Relaxed structures: HfPdSb

Films of HfPdSb with (010) faces were cut to different thicknesses. Each has the bulk's composition, and bare surfaces. The in-plane lattice was held at the bulk's, and all atoms relaxed.

The (010) surface of HfPdSb (Pnma), 4.4 Å film, relaxed in r2SCAN:
12
Lattice="7.959 0 0 0 6.6331 0 0 0 15.1813" pbc="T T F"
Sb 0 1.84 6.005
Sb 3.979 5.157 6.005
Pd 3.98 1.354 6.457
Pd 0 4.67 6.457
Hf 1.789 0 7.591
Hf 6.17 0 7.591
Hf 2.19 3.317 7.591
Hf 5.769 3.316 7.591
Pd 0 1.963 8.724
Pd 3.979 5.279 8.724
Sb 3.98 1.476 9.176
Sb 0 4.793 9.176

The (010) surface of HfPdSb (Pnma), 4.4 Å film, relaxed in PBEsol:
12
Lattice="7.9106 0 0 0 6.5662 0 0 0 15.1813" pbc="T T F"
Sb 0 1.844 6.003
Sb 3.955 5.127 6.003
Pd 3.955 1.367 6.473
Pd 0 4.65 6.473
Hf 1.77 0 7.591
Hf 6.141 0 7.59
Hf 2.185 3.283 7.591
Hf 5.725 3.283 7.59
Pd 0 1.917 8.708
Pd 3.956 5.2 8.708
Sb 3.956 1.439 9.178
Sb 0 4.722 9.178

The (010) surface of HfPdSb (Pnma), 6.5 Å film, relaxed in r2SCAN:
18
Lattice="7.959 0 0 0 6.6331 0 0 0 17.3626" pbc="T T F"
Sb 0.313 1.81 5.99
Sb 3.667 5.126 5.99
Pd 2.907 1.171 6.613
Pd 1.073 4.487 6.613
Hf 5.86 0.257 6.836
Hf 6.078 3.574 6.836
Pd 7.681 1.366 8.681
Sb 4.522 1.956 8.681
Hf 1.728 3.122 8.681
Pd 4.257 4.682 8.681
Sb 7.416 5.273 8.681
Hf 2.251 6.439 8.681
Hf 5.86 0.257 10.526
Hf 6.078 3.574 10.526
Pd 2.907 1.171 10.75
Pd 1.073 4.487 10.75
Sb 0.313 1.81 11.373
Sb 3.667 5.126 11.373

The (010) surface of HfPdSb (Pnma), 6.5 Å film, relaxed in PBEsol:
18
Lattice="7.9106 0 0 0 6.5662 0 0 0 17.3626" pbc="T T F"
Sb 0.395 1.767 6.062
Sb 3.561 5.05 6.062
Pd 2.998 1.172 6.601
Pd 0.958 4.455 6.601
Hf 5.843 0.228 6.787
Hf 6.023 3.511 6.787
Pd 7.597 1.38 8.681
Sb 4.552 1.914 8.681
Hf 1.789 3.162 8.681
Pd 4.269 4.663 8.681
Sb 7.314 5.197 8.681
Hf 2.166 6.445 8.681
Hf 5.843 0.228 10.575
Hf 6.023 3.511 10.575
Pd 2.998 1.172 10.761
Pd 0.958 4.455 10.761
Sb 0.395 1.767 11.301
Sb 3.561 5.05 11.301

The (010) surface of HfPdSb (Pnma), 8.7 Å film, relaxed in r2SCAN:
24
Lattice="7.959 0 0 0 6.6331 0 0 0 19.5439" pbc="T T F"
Sb 0.49 1.811 6.129
Sb 3.489 5.128 6.129
Pd 3.245 1.23 6.618
Pd 0.734 4.546 6.618
Hf 6.086 0.199 6.676
Hf 5.852 3.516 6.676
Hf 2.288 3.309 8.391
Hf 1.692 6.626 8.391
Sb 4.824 1.748 8.74
Pd 7.511 2.316 8.667
Sb 7.115 5.065 8.74
Pd 4.428 5.632 8.667
Sb 0.844 1.569 10.804
Sb 3.135 4.885 10.804
Pd 3.531 1.001 10.876
Pd 0.448 4.318 10.876
Hf 6.267 0.007 11.153
Hf 5.671 3.324 11.153
Pd 7.225 2.087 12.926
Hf 2.107 3.117 12.868
Pd 4.714 5.403 12.926
Hf 1.873 6.434 12.868
Sb 4.47 1.505 13.415
Sb 7.469 4.822 13.415

The (010) surface of HfPdSb (Pnma), 8.7 Å film, relaxed in PBEsol:
24
Lattice="7.9106 0 0 0 6.5662 0 0 0 19.5439" pbc="T T F"
Sb 0.527 1.793 6.177
Sb 3.429 5.077 6.177
Pd 3.26 1.227 6.61
Pd 0.696 4.51 6.61
Hf 6.062 0.188 6.683
Hf 5.804 3.471 6.683
Hf 2.265 3.262 8.431
Hf 1.69 6.545 8.431
Sb 4.783 1.704 8.741
Pd 7.431 2.24 8.678
Sb 7.083 4.987 8.741
Pd 4.435 5.523 8.678
Sb 0.827 1.579 10.803
Sb 3.128 4.862 10.803
Pd 3.475 1.043 10.866
Pd 0.48 4.326 10.866
Hf 6.221 0.021 11.113
Hf 5.645 3.304 11.113
Pd 7.215 2.056 12.934
Hf 2.107 3.095 12.861
Pd 4.651 5.339 12.934
Hf 1.848 6.378 12.861
Sb 4.482 1.49 13.367
Sb 7.384 4.773 13.367

The (010) surface of HfPdSb (Pnma), 10.9 Å film, relaxed in r2SCAN:
30
Lattice="7.959 0 0 0 6.6331 0 0 0 21.7252" pbc="T T F"
Sb 0.434 1.83 6.089
Sb 3.545 5.147 6.089
Pd 3.237 1.302 6.514
Pd 0.742 4.619 6.514
Hf 6.103 0.137 6.762
Hf 5.835 3.453 6.762
Hf 1.725 0.012 8.283
Hf 2.254 3.329 8.283
Pd 7.546 2.188 8.678
Pd 4.392 5.504 8.678
Sb 4.702 1.646 8.755
Sb 7.236 4.962 8.755
Hf 6.181 0.048 10.863
Pd 3.326 0.638 10.863
Sb 0.81 1.32 10.863
Hf 5.757 3.365 10.863
Pd 0.653 3.954 10.863
Sb 3.169 4.637 10.863
Sb 4.702 1.646 12.97
Pd 7.546 2.188 13.047
Sb 7.236 4.962 12.97
Pd 4.392 5.504 13.047
Hf 1.725 0.012 13.442
Hf 2.254 3.329 13.442
Hf 6.103 0.137 14.963
Hf 5.835 3.453 14.963
Pd 3.237 1.302 15.211
Pd 0.742 4.619 15.211
Sb 0.434 1.83 15.636
Sb 3.545 5.147 15.636

The (010) surface of HfPdSb (Pnma), 10.9 Å film, relaxed in PBEsol:
30
Lattice="7.9106 0 0 0 6.5662 0 0 0 21.7252" pbc="T T F"
Sb 0.485 1.797 6.162
Sb 3.47 5.08 6.162
Pd 3.258 1.265 6.544
Pd 0.698 4.548 6.544
Hf 6.071 0.136 6.755
Hf 5.795 3.419 6.755
Hf 2.244 3.259 8.354
Hf 1.711 6.542 8.354
Pd 7.458 2.148 8.708
Pd 4.408 5.431 8.708
Sb 4.694 1.626 8.755
Sb 7.172 4.909 8.755
Hf 6.19 0.068 10.863
Pd 3.351 0.73 10.863
Sb 0.845 1.377 10.863
Hf 5.676 3.351 10.863
Pd 0.604 4.013 10.863
Sb 3.11 4.66 10.863
Sb 4.694 1.626 12.97
Pd 7.458 2.148 13.017
Sb 7.172 4.909 12.97
Pd 4.408 5.431 13.017
Hf 2.244 3.259 13.371
Hf 1.711 6.542 13.371
Hf 6.071 0.136 14.97
Hf 5.795 3.419 14.97
Pd 3.258 1.265 15.181
Pd 0.698 4.548 15.181
Sb 0.485 1.797 15.563
Sb 3.47 5.08 15.563
